Relaxed surfaces of HgBeS2 (I-42d)

Miller indices refer to the conventional cell with roughly a = 5.4 Å, c = 10.2 Å. A slab's termination, or an adsorbate's site, needn't be the most stable one. Unless it was free, the lattice is the bulk crystal's, which may come from another functional.

A (102) slab (12 Be, 12 Hg and 24 S atoms), relaxed in r2SCAN+rVV10:
48
Lattice="5.464 0 0 0 14.9273 0 0 0 23.9535" pbc="T T F"
S 4.245 2.217 6.929
S 4.519 5.581 7.151
S 3.751 12.985 7.21
S 3.986 8.917 7.466
Hg 5.164 0.047 7.646
Be 5.207 3.785 7.764
Be 5.202 7.362 7.849
Hg 5.186 11.065 7.758
Hg 2.805 1.741 8.976
Hg 2.797 5.516 8.961
S 1.358 7.581 9.045
Be 2.768 9.161 9.142
Be 2.829 12.904 9.081
S 1.79 11.043 9.162
S 1.102 3.624 9.26
S 1.473 14.53 9.393
S 4.188 13.048 10.746
S 4.536 1.593 10.974
S 3.778 9.062 11.049
Be 0.084 14.658 11.038
Be 0.047 3.474 11.109
Hg 0.1 10.89 11.119
S 4.092 5.034 11.216
Hg 0.01 7.151 11.234
Hg 2.742 1.507 12.719
S 1.36 3.624 12.737
Be 2.779 5.185 12.845
Hg 2.832 12.696 12.834
Be 2.816 8.928 12.916
S 1.046 14.525 12.905
S 1.804 7.065 12.98
S 1.456 10.539 13.208
S 4.205 9.056 14.56
S 3.834 5.035 14.694
S 4.522 12.543 14.792
Be 0.036 14.425 14.812
S 4.09 1.078 14.908
Be 0.097 10.682 14.872
Hg 0.065 3.143 14.992
Hg 0.073 6.918 14.978
Be 2.47 1.297 16.104
Be 2.475 4.873 16.189
Hg 2.454 12.521 16.195
Hg 2.432 8.612 16.308
S 1.254 14.669 16.488
S 1.019 10.601 16.743
S 1.787 3.078 16.803
S 1.513 6.442 17.024

A (110) slab (6 Be, 6 Hg and 12 S atoms), relaxed in r2SCAN+rVV10:
24
Lattice="6.3858 0 0 -1.7104 6.1525 0 0 0 24.3266" pbc="T T F"
S -0.791 5.107 6.952
S 3.504 2.611 7.464
Hg 2.888 0.255 7.586
Be 5.407 3.288 7.792
S 0.375 2.424 9.022
Be 2.412 3.051 9.213
Hg 4.667 6.041 9.161
S 2.368 5.125 9.545
S 3.257 2.037 10.904
Be 1.54 6.087 11.227
Hg -0.81 3.034 11.266
S -0.503 5.551 11.412
S 2.69 5.551 12.915
Hg 2.383 3.034 13.061
Be -1.652 6.087 13.1
S 0.064 2.037 13.423
S -0.825 5.125 14.782
Be -0.781 3.051 15.114
Hg 1.474 6.041 15.165
S 3.568 2.424 15.305
Be 2.214 3.288 16.534
Hg 6.081 0.255 16.741
S 0.312 2.611 16.862
S 2.402 5.107 17.374

A (103) slab (16 Be, 16 Hg and 32 S atoms), relaxed in r2SCAN+rVV10 with the first 22 atoms held:
64
Lattice="10.0245 0 0 2.9783 10.5144 0 0 0 25.6614" pbc="T T F"
S 3.528 3.26 10.834
S 5.017 8.517 10.834
Be 4.613 1.533 11.391
Be 6.102 6.79 11.391
S 6.645 1.989 11.751
S 8.134 7.247 11.751
Be 8.136 0.535 12.111
Be 9.625 5.792 12.111
S 9.965 1.437 12.667
S 11.454 6.694 12.667
Hg 3.124 4.794 12.831
Hg 4.613 10.051 12.831
S 3.87 0.711 13.191
S 5.359 5.968 13.191
Hg 6.647 3.796 13.551
Hg 8.136 9.054 13.551
S 9.085 4.525 13.714
S 10.575 9.782 13.714
Be 10.17 2.798 14.271
Be 11.659 8.056 14.271
S 2.177 3.255 14.631
S 3.667 8.512 14.631
S 4.243 3.522 7.296
S 5.396 8.825 7.307
Hg 7.303 7.557 7.65
Hg 2.388 2.192 7.742
S 8.018 2.055 7.841
S 9.665 7.267 7.833
Hg 5.665 1.558 8.212
S 2.567 6.003 8.668
S 0.975 0.726 8.922
Be 8.962 0.683 8.906
Be 10.615 5.856 8.92
Be 5.461 9.66 9.119
Be 4.04 4.608 9.17
S 5.862 5.555 9.662
S 4.382 0.125 9.776
Hg 7.422 3.676 9.834
Hg 9.132 8.719 9.922
S 9.768 4.673 10.329
S 11.346 9.916 10.349
Hg 2.669 7.612 10.534
Hg 1.136 2.625 10.864
Be 3.633 1.803 14.941
Be 5.118 7.014 15.005
S 7.006 7.913 15.526
S 5.487 2.649 15.564
Hg 8.72 6.011 15.819
Hg 7.26 0.764 15.889
S 9.494 1.886 16.051
S 10.899 7.271 16.109
S 2.981 0.35 16.431
Hg 2.348 5.169 16.6
Be 5.936 4.3 16.66
S 4.698 5.897 16.719
Be 7.447 9.481 16.723
Hg 3.449 9.379 16.874
Be 9.287 3.405 17.363
S 7.69 4.587 17.636
Be 10.755 8.713 17.643
S 9.106 9.896 17.706
Hg 2.109 2.063 17.784
S 10.952 3.969 18.463
S 12.244 9.278 18.835

A (001) slab (6 Be, 6 Hg and 12 S atoms), relaxed in r2SCAN+rVV10 with the first 10 atoms held:
24
Lattice="5.464 0 0 0 5.464 0 0 0 29.393" pbc="T T F"
Be 0 0 12.154
Hg 2.732 2.732 12.154
S 0.993 1.366 13.425
S 4.471 4.098 13.425
Hg 2.732 0 14.696
Be 0 2.732 14.696
S 4.098 1.739 15.968
S 1.366 3.725 15.968
Hg 0 0 17.239
Be 2.732 2.732 17.239
Hg 0 0 7.885
S 1.82 1.412 8.237
S 3.644 4.052 8.237
Be 2.732 0 9.57
Hg 0 2.732 9.589
S 4.088 0.997 10.885
S 1.376 4.467 10.885
S 1.725 1.36 18.514
S 3.739 4.104 18.514
Be 2.732 0 19.797
Hg 0 2.732 19.817
Be 0 0 21.237
S 3.947 1.123 21.154
S 1.517 4.341 21.154

A (001) slab (6 Be, 6 Hg and 12 S atoms), relaxed in r2SCAN+rVV10:
24
Lattice="5.464 0 0 0 5.464 0 0 0 29.393" pbc="T T F"
S 2.121 1.432 6.93
Hg 0.121 1.771 8.069
Be 2.454 0.352 8.564
S 1.181 4.476 9.464
S 3.999 1.074 9.726
Be 5.451 0.004 10.896
Hg 2.62 3.02 10.854
S 1.011 1.412 12.119
S 4.459 4.135 12.181
Hg 2.698 0.057 13.436
Be 5.46 2.741 13.418
S 4.098 1.76 14.696
S 1.366 3.743 14.696
Hg 0.034 0.057 15.957
Be 2.736 2.741 15.975
S 3.737 4.135 17.212
S 1.721 1.412 17.273
Be 2.745 0.004 18.497
Hg 0.112 3.02 18.539
S 4.198 1.074 19.667
S 1.551 4.476 19.929
Be 0.278 0.352 20.829
Hg 2.611 1.771 21.324
S 0.611 1.432 22.463

A (110) slab (10 Be, 10 Hg and 20 S atoms), relaxed in r2SCAN+rVV10 with the first 16 atoms held:
40
Lattice="6.3858 0 0 -1.7104 6.1525 0 0 0 32.0539" pbc="T T F"
S 2.654 5.593 12.865
Be 0 0 13.129
Hg 2.338 3.076 13.129
S -0.003 2.097 13.393
S -0.858 5.173 14.797
Hg 3.193 0 15.061
Be -0.855 3.076 15.061
S 3.509 2.517 15.325
S 0.316 2.517 16.729
Hg 0 0 16.993
Be 2.338 3.076 16.993
S 2.335 5.173 17.257
S 3.19 2.097 18.661
Be 3.193 0 18.925
Hg -0.855 3.076 18.925
S -0.539 5.593 19.188
S -0.864 5.175 6.959
S 3.44 2.676 7.467
Hg 2.817 0.323 7.579
Be 5.343 3.351 7.79
S 0.314 2.486 9.013
Be 2.348 3.118 9.217
Hg 4.613 6.101 9.185
S 2.303 5.194 9.53
S 3.176 2.11 10.917
Be 3.19 0.005 11.207
Hg 5.494 3.099 11.237
S -0.556 5.609 11.433
S 2.637 5.609 20.621
Be 6.383 0.005 20.847
Hg 2.301 3.099 20.817
S -0.017 2.11 21.137
S -0.89 5.194 22.524
Be -0.845 3.118 22.837
Hg 1.42 6.101 22.869
S 3.507 2.486 23.041
Be 2.15 3.351 24.264
Hg 6.01 0.323 24.475
S 0.247 2.676 24.587
S 2.329 5.175 25.095

A (102) slab (18 Be, 18 Hg and 36 S atoms), relaxed in r2SCAN+rVV10 with the first 24 atoms held:
72
Lattice="5.464 0 0 0 14.9273 0 0 0 29.5368" pbc="T T F"
S 1.366 3.602 12.653
Hg 2.732 1.463 12.907
Be 2.732 5.195 12.907
S 1.739 7.061 12.907
Be 2.732 8.927 12.907
Hg 2.732 12.659 12.907
S 0.993 14.525 12.907
S 1.366 10.52 13.161
S 4.098 9.066 14.514
Hg 0 3.195 14.768
S 3.725 5.061 14.768
Hg 0 6.927 14.768
Be 0 10.659 14.768
S 4.471 12.525 14.768
Be 0 14.391 14.768
S 4.098 1.056 15.022
S 1.366 14.53 16.375
Be 2.732 1.195 16.629
S 1.739 3.061 16.629
Be 2.732 4.927 16.629
Hg 2.732 8.659 16.629
S 0.993 10.525 16.629
Hg 2.732 12.391 16.629
S 1.366 6.52 16.884
S 4.142 2.215 6.95
S 4.427 5.581 7.157
S 3.671 13.003 7.223
S 3.925 8.927 7.449
Hg 5.092 0.062 7.663
Hg 5.11 11.085 7.746
Be 5.125 3.785 7.751
Be 5.13 7.363 7.827
Hg 2.755 1.737 9.048
Hg 2.737 5.496 9.006
S 1.305 7.579 8.999
Be 2.701 9.169 9.123
Be 2.754 12.913 9.096
S 1.024 3.616 9.241
S 1.718 11.048 9.15
S 1.391 14.534 9.408
S 4.088 13.068 10.78
S 4.455 1.595 11.031
S 3.701 9.07 11.029
Be 0.006 14.665 11.045
Be 5.45 3.463 11.081
Hg 5.395 7.166 11.144
Hg 5.462 10.927 11.077
S 4.047 5.034 11.258
S 4.047 5.089 18.279
Hg 5.395 2.956 18.393
S 3.701 1.052 18.508
Be 5.45 6.659 18.456
S 4.455 8.527 18.505
Be 0.006 10.385 18.492
Hg 5.462 14.122 18.46
S 4.088 11.981 18.757
S 1.391 10.515 20.129
S 1.024 6.507 20.296
Be 2.701 0.953 20.413
Be 2.754 12.137 20.441
S 1.718 14.001 20.386
S 1.305 2.543 20.538
Hg 2.737 4.627 20.531
Hg 2.755 8.385 20.489
Be 5.13 2.759 21.71
Be 5.125 6.337 21.786
Hg 5.11 13.964 21.791
Hg 5.092 10.06 21.874
S 3.925 1.195 22.087
S 3.671 12.047 22.314
S 4.427 4.541 22.379
S 4.142 7.907 22.587
